Relaxed structures: Pm-3m CoGa(111) on Fm-3m Cu(111)

3 cells of CoGa(111) on 7 of Cu(111), with [1-21] along [2-31]; the film is strained by −3.9% and −3.9% in the plane and +3.6% along its normal. The learned potential PET-MAD placed the film on the substrate, for up to three pairs of terminations. DFT then relaxed up to 6 Å on each side of the interface, with the rest of the substrate held and the rest of the film rigid, and the same atoms of each slab alone.

The interface (24 Co, 42 Cu and 24 Ga atoms), relaxed in r2SCAN+rVV10:
90
Lattice="-1.262 6.5574 0 -5.0479 -4.3716 0 0 0 38.4" pbc="T T F"
Cu -5.047 -1.462 6.929
Cu -2.523 -1.462 6.929
Cu -3.785 0.724 6.929
Cu -1.261 0.724 6.929
Cu -5.047 2.91 6.929
Cu -2.523 2.91 6.929
Cu -1.261 5.095 6.929
Cu -5.048 -2.92 8.956
Cu -3.786 -0.734 8.956
Cu -1.262 -0.734 8.956
Cu -5.048 1.452 8.956
Cu -2.524 1.452 8.956
Cu -3.786 3.638 8.956
Cu -1.262 3.638 8.956
Cu -3.781 -2.184 10.989
Cu -5.043 0.002 10.989
Cu -2.519 0.002 10.989
Cu -6.305 2.188 10.989
Cu -3.781 2.188 10.989
Cu -1.257 2.188 10.989
Cu -2.519 4.374 10.989
Cu -2.523 -1.455 13.021
Cu -3.775 0.739 13.033
Cu -5.061 2.92 13.035
Cu -1.258 5.09 13.034
Cu -5.048 -1.462 13.05
Cu -1.266 0.735 13.051
Cu -2.517 2.92 13.051
Cu -5.073 -2.924 15.131
Cu -3.77 -0.726 15.058
Cu -1.256 -0.744 15.057
Cu -5.041 1.452 15.06
Cu -2.507 1.483 15.132
Cu -3.79 3.645 15.057
Cu -1.236 3.615 15.133
Cu -3.787 -2.191 17.08
Cu -4.984 0.008 17.115
Cu -2.515 0.008 17.078
Cu -3.813 2.23 17.114
Cu -2.509 4.366 17.08
Cu -1.274 6.505 17.115
Cu -1.254 2.185 17.619
Co -3.583 0.956 19.146
Co -5.335 2.969 19.149
Co -1.155 4.82 19.147
Ga -4.483 -1.216 19.289
Ga -1.326 0.127 19.284
Ga -3.002 3.276 19.29
Co -1.252 2.185 20.588
Co -2.513 -1.456 20.675
Co -5.037 1.459 20.932
Ga -4.208 -2.911 21.467
Ga -2.926 0.739 21.466
Ga -1.667 4.361 21.466
Co -4.608 -0.738 22.374
Co -0.843 0.001 22.376
Co -3.348 2.927 22.373
Ga -1.25 2.188 23.143
Ga -2.512 -1.456 23.169
Ga -5.036 1.459 23.257
Co -4.2 -2.904 24.049
Co -2.923 0.73 24.049
Co -1.675 4.365 24.049
Ga -4.614 -0.727 24.878
Ga -0.829 0.001 24.878
Ga -3.352 2.916 24.878
Co -2.511 -1.456 25.726
Co -5.035 1.459 25.726
Co -1.249 2.187 25.726
Ga -4.193 -2.913 26.556
Ga -2.932 0.73 26.556
Ga -1.669 4.373 26.556
Co -4.614 -0.727 27.383
Co -0.828 0.001 27.383
Co -3.352 2.916 27.383
Ga -2.51 -1.456 28.252
Ga -5.035 1.458 28.252
Ga -1.249 2.187 28.252
Co -4.193 -2.913 29.039
Co -2.931 0.73 29.039
Co -1.669 4.373 29.039
Ga -4.613 -0.727 29.991
Ga -0.827 0.002 29.991
Ga -3.351 2.916 29.991
Co -2.509 -1.456 30.72
Co -5.033 1.458 30.72
Co -1.247 2.187 30.72
Ga -4.192 -2.914 31.639
Ga -2.93 0.729 31.639
Ga -1.668 4.372 31.639

The strained slab of Pm-3m CoGa(111) alone (24 Co and 24 Ga atoms), relaxed in r2SCAN+rVV10:
48
Lattice="-1.262 6.5574 0 -5.0479 -4.3716 0 0 0 25.6" pbc="T T F"
Ga -4.527 -1.214 6.594
Ga -1.317 0.177 6.587
Co -3.665 0.991 6.592
Co -5.321 2.902 6.589
Ga -2.978 3.256 6.594
Co -1.1 4.885 6.589
Co -2.518 -1.445 7.894
Co -1.257 2.195 7.894
Co -5.041 1.468 8.362
Ga -4.205 -2.872 8.823
Ga -2.907 0.728 8.824
Ga -1.7 4.36 8.823
Co -4.62 -0.717 9.723
Co -0.833 0.01 9.724
Co -3.359 2.924 9.724
Ga -2.516 -1.447 10.496
Ga -1.254 2.196 10.496
Ga -5.04 1.468 10.654
Co -4.202 -2.886 11.406
Co -2.919 0.733 11.406
Co -1.689 4.37 11.406
Ga -4.619 -0.719 12.238
Ga -0.833 0.01 12.238
Ga -3.357 2.924 12.238
Co -2.515 -1.447 13.086
Co -5.039 1.467 13.086
Co -1.253 2.196 13.086
Ga -4.197 -2.904 13.916
Ga -2.936 0.739 13.916
Ga -1.673 4.382 13.916
Co -4.618 -0.718 14.743
Co -0.832 0.01 14.743
Co -3.356 2.925 14.743
Ga -2.514 -1.447 15.612
Ga -5.038 1.467 15.612
Ga -1.253 2.196 15.612
Co -4.197 -2.904 16.399
Co -2.935 0.739 16.399
Co -1.673 4.382 16.399
Ga -4.617 -0.718 17.351
Ga -0.831 0.01 17.351
Ga -3.355 2.925 17.351
Co -2.513 -1.447 18.08
Co -5.037 1.467 18.08
Co -1.251 2.196 18.08
Ga -4.196 -2.905 18.999
Ga -2.934 0.738 18.999
Ga -1.672 4.381 18.999

The interface (24 Co, 42 Cu and 24 Ga atoms), relaxed in r2SCAN+rVV10:
90
Lattice="-1.262 6.5574 0 -5.0479 -4.3716 0 0 0 38.4" pbc="T T F"
Cu -5.047 -1.462 6.973
Cu -2.523 -1.462 6.973
Cu -3.785 0.724 6.973
Cu -1.261 0.724 6.973
Cu -5.047 2.91 6.973
Cu -2.523 2.91 6.973
Cu -1.261 5.095 6.973
Cu -5.048 -2.92 9.001
Cu -3.786 -0.734 9.001
Cu -1.262 -0.734 9.001
Cu -5.048 1.452 9.001
Cu -2.524 1.452 9.001
Cu -3.786 3.638 9.001
Cu -1.262 3.638 9.001
Cu -3.781 -2.184 11.033
Cu -5.043 0.002 11.033
Cu -2.519 0.002 11.033
Cu -6.305 2.188 11.033
Cu -3.781 2.188 11.033
Cu -1.257 2.188 11.033
Cu -2.519 4.374 11.033
Cu -2.522 -1.457 13.041
Cu -5.039 -1.469 13.087
Cu -1.273 0.73 13.087
Cu -3.786 0.755 13.088
Cu -5.069 2.901 13.091
Cu -2.516 2.93 13.085
Cu -1.236 5.09 13.087
Cu -1.229 -0.761 15.062
Cu -3.765 -0.698 15.063
Cu -3.815 3.633 15.067
Cu -5.102 -2.956 15.169
Cu -5.041 1.452 15.241
Cu -2.522 1.525 15.155
Cu -1.192 3.606 15.162
Cu -3.807 -2.126 17.008
Cu -2.44 0.005 16.998
Cu -2.545 4.314 17.006
Cu -4.958 -0.03 17.304
Cu -3.779 2.263 17.304
Cu -1.309 6.505 17.306
Cu -1.245 2.182 17.898
Ga -4.129 -3.021 19.103
Ga -3.038 0.722 19.101
Ga -1.605 4.462 19.102
Co -4.625 -0.796 19.958
Co -0.867 0.039 19.959
Co -3.283 2.922 19.961
Ga -2.504 -1.465 20.674
Ga -5.028 1.449 20.7
Ga -1.241 2.178 20.758
Co -4.171 -2.928 21.615
Co -2.935 0.712 21.616
Co -1.663 4.379 21.617
Ga -4.607 -0.742 22.427
Ga -0.824 -0.003 22.427
Ga -3.338 2.908 22.427
Co -2.502 -1.465 23.298
Co -5.026 1.449 23.292
Co -1.24 2.178 23.309
Ga -4.183 -2.924 24.121
Ga -2.926 0.719 24.121
Ga -1.661 4.367 24.121
Co -4.606 -0.737 24.973
Co -0.82 -0.008 24.973
Co -3.344 2.906 24.973
Ga -2.502 -1.465 25.822
Ga -5.026 1.449 25.822
Ga -1.24 2.178 25.822
Co -4.185 -2.922 26.639
Co -2.923 0.721 26.639
Co -1.661 4.364 26.639
Ga -4.605 -0.737 27.502
Ga -0.819 -0.008 27.502
Ga -3.343 2.906 27.502
Co -2.501 -1.465 28.309
Co -5.025 1.449 28.309
Co -1.239 2.178 28.309
Ga -4.184 -2.922 29.172
Ga -2.922 0.721 29.172
Ga -1.66 4.364 29.172
Co -4.605 -0.736 29.975
Co -0.819 -0.007 29.975
Co -3.343 2.907 29.975
Ga -2.502 -1.464 30.981
Ga -5.026 1.45 30.981
Ga -1.24 2.179 30.981
Co -4.184 -2.921 31.524
Co -2.922 0.722 31.524
Co -1.66 4.365 31.524

The strained slab of Pm-3m CoGa(111) alone (24 Co and 24 Ga atoms), relaxed in r2SCAN+rVV10:
48
Lattice="-1.262 6.5574 0 -5.0479 -4.3716 0 0 0 25.6" pbc="T T F"
Ga -4.186 -2.921 6.498
Ga -2.924 0.722 6.498
Ga -1.662 4.365 6.498
Co -4.605 -0.736 7.489
Co -0.819 -0.007 7.489
Co -3.343 2.907 7.489
Ga -2.5 -1.465 8.144
Ga -5.024 1.45 8.144
Ga -1.238 2.178 8.144
Co -4.185 -2.921 9.153
Co -2.923 0.722 9.153
Co -1.661 4.365 9.153
Ga -4.604 -0.736 9.927
Ga -0.818 -0.007 9.927
Ga -3.342 2.907 9.927
Co -2.501 -1.464 10.82
Co -5.025 1.45 10.82
Co -1.239 2.179 10.82
Ga -4.183 -2.922 11.625
Ga -2.921 0.721 11.625
Ga -1.659 4.364 11.625
Co -4.602 -0.736 12.482
Co -0.816 -0.008 12.482
Co -3.34 2.906 12.482
Ga -2.499 -1.465 13.33
Ga -5.023 1.449 13.33
Ga -1.237 2.178 13.33
Co -4.181 -2.922 14.148
Co -2.919 0.721 14.148
Co -1.657 4.364 14.148
Ga -4.602 -0.736 15.011
Ga -0.816 -0.008 15.011
Ga -3.34 2.907 15.011
Co -2.498 -1.465 15.818
Co -5.022 1.45 15.818
Co -1.236 2.178 15.818
Ga -4.181 -2.922 16.68
Ga -2.919 0.721 16.68
Ga -1.657 4.364 16.68
Co -4.601 -0.736 17.483
Co -0.815 -0.007 17.483
Co -3.339 2.907 17.483
Ga -2.498 -1.464 18.489
Ga -5.022 1.45 18.489
Ga -1.236 2.179 18.489
Co -4.181 -2.92 19.033
Co -2.919 0.723 19.033
Co -1.657 4.366 19.033
